Relaxed crystal structures

CrGeTe2 (P4/mmm), relaxed in r2SCAN+rVV10:
{"group": "P4/mmm", "cell": {"a": 4.113, "c": 5.796}, "sites": [["Cr", "1a", 0, 0, 0], ["Te", "1b", 0, 0, 0.5], ["Te", "1c", 0.5, 0.5, 0], ["Ge", "1d", 0.5, 0.5, 0.5]]}

SnGeAsTe (P4/mmm), relaxed in r2SCAN+rVV10:
{"group": "P4/mmm", "cell": {"a": 4.086, "c": 5.986}, "sites": [["Sn", "1a", 0, 0, 0], ["Te", "1b", 0, 0, 0.5], ["As", "1c", 0.5, 0.5, 0], ["Ge", "1d", 0.5, 0.5, 0.5]]}

CaLaAsTe (P4/mmm), relaxed in r2SCAN+rVV10:
{"group": "P4/mmm", "cell": {"a": 4.392, "c": 6.379}, "sites": [["La", "1a", 0, 0, 0], ["Te", "1b", 0, 0, 0.5], ["As", "1c", 0.5, 0.5, 0], ["Ca", "1d", 0.5, 0.5, 0.5]]}

CaLaAsTe (P4/mmm), relaxed in PBEsol:
{"group": "P4/mmm", "cell": {"a": 4.351, "c": 6.314}, "sites": [["La", "1a", 0, 0, 0], ["Te", "1b", 0, 0, 0.5], ["As", "1c", 0.5, 0.5, 0], ["Ca", "1d", 0.5, 0.5, 0.5]]}

CaTe3 (P4/mmm), relaxed in r2SCAN+rVV10:
{"group": "P4/mmm", "cell": {"a": 4.488, "c": 6.411}, "sites": [["Te", "1a", 0, 0, 0], ["Te", "1b", 0, 0, 0.5], ["Te", "1c", 0.5, 0.5, 0], ["Ca", "1d", 0.5, 0.5, 0.5]]}

CaHg2Te (P4/mmm), relaxed in r2SCAN+rVV10:
{"group": "P4/mmm", "cell": {"a": 4.285, "c": 7.006}, "sites": [["Hg", "1a", 0, 0, 0], ["Te", "1b", 0, 0, 0.5], ["Hg", "1c", 0.5, 0.5, 0], ["Ca", "1d", 0.5, 0.5, 0.5]]}

KLaAuAs (P4/mmm), relaxed in r2SCAN+rVV10:
{"group": "P4/mmm", "cell": {"a": 4.372, "c": 6.466}, "sites": [["La", "1a", 0, 0, 0], ["Au", "1b", 0, 0, 0.5], ["As", "1c", 0.5, 0.5, 0], ["K", "1d", 0.5, 0.5, 0.5]]}

CaLaTe2 (P4/mmm), relaxed in r2SCAN+rVV10:
{"group": "P4/mmm", "cell": {"a": 4.528, "c": 6.426}, "sites": [["La", "1a", 0, 0, 0], ["Te", "1b", 0, 0, 0.5], ["Te", "1c", 0.5, 0.5, 0], ["Ca", "1d", 0.5, 0.5, 0.5]]}

LaYbAsTe (P4/mmm), relaxed in r2SCAN+rVV10:
{"group": "P4/mmm", "cell": {"a": 4.36, "c": 6.29}, "sites": [["La", "1a", 0, 0, 0], ["Te", "1b", 0, 0, 0.5], ["As", "1c", 0.5, 0.5, 0], ["Yb", "1d", 0.5, 0.5, 0.5]]}
